Relaxed surfaces of Ba2HgTe3 (Pnma)

Miller indices refer to the conventional cell with roughly a = 9.9 Å, b = 4.8 Å, c = 19.2 Å. A slab's termination, or an adsorbate's site, needn't be the most stable one. Unless it was free, the lattice is the bulk crystal's, which may come from another functional.

A (001) slab (8 Ba, 4 Hg and 12 Te atoms), relaxed in r2SCAN with the first 11 atoms held:
24
Lattice="4.7898 0 0 0 9.954 0 0 0 33.5869" pbc="T T F"
Te 1.197 9.85 12.419
Hg 3.592 1.336 13.16
Ba 1.197 4.223 14.651
Te 3.592 6.886 14.757
Te 3.592 1.909 15.942
Ba 1.197 9.2 16.048
Hg 3.592 6.313 17.539
Te 1.197 4.873 18.28
Te 3.592 8.839 18.821
Ba 3.592 2.508 19.461
Ba 1.197 7.446 20.877
Te 3.592 0.393 8.346
Hg 1.197 8.798 8.524
Te 1.197 6.157 9.161
Ba 1.197 2.555 9.873
Ba 3.592 7.417 11.227
Te 3.592 3.88 11.916
Te 1.197 1.128 21.521
Te 3.592 5.025 21.897
Hg 1.197 3.618 22.889
Ba 3.592 0.748 24.199
Te 1.197 8.129 24.561
Ba 3.592 5.762 25.204
Te 1.197 3.168 25.647

A (101) slab (16 Ba, 8 Hg and 24 Te atoms), relaxed in r2SCAN:
48
Lattice="4.7898 0 0 0 21.6965 0 0 0 35.9314" pbc="T T F"
Ba 3.592 10.131 8.644
Te 1.197 12.431 9.342
Te 1.197 7.82 9.499
Te 1.197 16.539 10.742
Hg 1.197 10.21 11.195
Ba 3.592 13.943 11.639
Ba 3.592 18.899 11.574
Ba 3.592 6.734 11.885
Te 1.197 21.082 12.614
Te 3.592 3.561 12.727
Te 3.592 10.332 12.728
Hg 3.592 0.877 13.317
Hg 1.197 16.534 13.571
Te 1.197 13.756 14.275
Te 1.197 7.027 14.368
Te 3.592 17.714 14.75
Ba 1.197 3.371 15.265
Ba 1.197 10.415 15.464
Hg 3.592 6.827 15.978
Ba 1.197 20.05 16.17
Te 3.592 0.781 16.266
Ba 3.592 14.814 16.797
Te 3.592 9.183 17.59
Te 3.592 4.664 17.719
Te 1.197 17.032 18.212
Te 1.197 12.514 18.341
Ba 1.197 6.883 19.135
Te 1.197 20.915 19.665
Ba 3.592 1.646 19.761
Hg 1.197 14.869 19.954
Ba 3.592 11.282 20.467
Ba 3.592 18.326 20.666
Te 1.197 3.982 21.182
Te 3.592 14.669 21.563
Te 3.592 7.94 21.657
Hg 3.592 5.162 22.361
Hg 1.197 20.82 22.615
Te 1.197 11.365 23.203
Te 1.197 18.136 23.205
Te 3.592 0.615 23.317
Ba 1.197 14.963 24.046
Ba 1.197 7.753 24.293
Ba 1.197 2.797 24.357
Hg 3.592 11.486 24.736
Te 3.592 5.158 25.189
Te 3.592 13.877 26.432
Te 3.592 9.265 26.589
Ba 1.197 11.566 27.288

A (111) slab (24 Ba, 12 Hg and 36 Te atoms), relaxed in r2SCAN with the first 30 atoms held:
72
Lattice="11.0464 0 0 2.0769 19.7557 0 0 0 29.3785" pbc="T T F"
Ba 7.44 14.678 12.112
Te 2.562 1.918 12.297
Hg 11.4 7.674 12.496
Hg 3.8 13.025 12.67
Te 12.638 18.781 12.87
Ba 7.76 6.02 13.055
Te 8.026 18.158 13.18
Te 6.077 11.535 13.459
Te 4.316 15.686 13.521
Hg 4.838 2.929 13.645
Te 4.322 5.698 14.011
Te 1.464 11.967 14.005
Ba 3.782 9.189 14.526
Ba 11.925 15.569 14.523
Ba 4.856 19.063 14.543
Ba 8.267 0.693 14.836
Ba 1.198 4.186 14.856
Ba 9.341 10.567 14.852
Te 11.659 7.789 15.373
Te 8.801 14.057 15.367
Hg 8.285 16.827 15.733
Te 8.807 4.07 15.858
Te 7.047 8.221 15.919
Te 5.097 1.598 16.199
Ba 5.363 13.735 16.324
Te 0.485 0.975 16.508
Hg 9.323 6.731 16.708
Hg 1.723 12.082 16.882
Te 10.561 17.838 17.082
Ba 5.683 5.077 17.267
Te 3.927 2.877 8.088
Ba 9.158 15.909 8.323
Hg 5.708 4.739 8.622
Te 8.059 12.624 8.851
Te 10.524 19.013 8.927
Hg 5.801 14.153 8.969
Te 6.073 16.924 9.24
Te 6.906 6.809 9.698
Te 3.438 12.955 9.746
Ba 5.239 0.533 10.271
Ba 5.915 10.118 10.297
Ba 2.847 16.421 10.525
Ba 10.276 1.749 10.81
Ba 3.1 5.237 10.807
Ba 11.49 11.373 10.762
Te 2.661 8.728 11.134
Te 10.807 14.963 11.136
Hg 10.299 17.875 11.483
Te 10.865 4.994 11.754
Te 9.101 9.233 11.759
Te 7.213 2.635 12.061
Te 5.91 17.12 17.318
Te 4.023 10.523 17.62
Te 2.258 14.762 17.624
Hg 2.824 1.881 17.896
Te 2.317 4.792 18.243
Te 10.462 11.028 18.244
Ba 1.633 8.383 18.617
Ba 10.023 14.519 18.572
Ba 2.847 18.007 18.569
Ba 10.276 3.334 18.853
Ba 7.208 9.638 19.082
Ba 7.884 19.222 19.108
Te 9.686 6.801 19.633
Te 6.217 12.947 19.681
Te 7.05 2.832 20.138
Hg 7.322 5.603 20.41
Te 2.6 0.743 20.451
Te 5.064 7.131 20.528
Hg 7.416 15.017 20.756
Ba 3.965 3.847 21.055
Te 9.196 16.879 21.29

A (100) slab (16 Ba, 8 Hg and 24 Te atoms), relaxed in r2SCAN:
48
Lattice="4.7898 0 0 0 19.2784 0 0 0 39.1774" pbc="T T F"
Te 1.197 10.893 8.244
Ba 3.592 13.388 8.492
Ba 3.592 9.113 10.146
Te 1.197 15.099 10.144
Hg 1.197 12.321 10.838
Te 1.197 7.718 12.016
Te 3.592 11.788 12.3
Ba 3.592 15.476 12.943
Te 1.197 18.119 13.231
Hg 3.592 6.676 13.395
Te 3.592 4.041 14.085
Ba 1.197 10.289 14.67
Ba 3.592 0.765 14.853
Te 1.197 13.985 15.102
Hg 1.197 16.812 15.739
Te 3.592 8.199 15.871
Ba 1.197 5.366 16.264
Te 1.197 1.801 17.19
Te 3.592 17.381 17.278
Ba 3.592 13.806 17.809
Te 1.197 11.014 18.1
Hg 3.592 2.656 18.533
Te 3.592 5.412 19.025
Ba 3.592 8.9 19.442
Ba 1.197 18.539 19.735
Te 1.197 15.051 20.153
Hg 1.197 12.295 20.645
Te 3.592 1.375 21.078
Ba 1.197 4.166 21.368
Te 1.197 7.742 21.899
Te 3.592 11.44 21.987
Ba 3.592 15.005 22.913
Te 1.197 17.838 23.306
Hg 3.592 7.173 23.438
Te 3.592 4.346 24.076
Ba 1.197 10.404 24.324
Ba 3.592 0.65 24.507
Te 1.197 13.68 25.092
Hg 1.197 16.315 25.782
Te 3.592 8.48 25.947
Ba 1.197 5.837 26.234
Te 1.197 2.148 26.877
Te 3.592 17.358 27.162
Hg 3.592 2.682 28.339
Te 3.592 5.46 29.033
Ba 1.197 18.753 29.032
Ba 1.197 3.749 30.685
Te 3.592 1.254 30.934
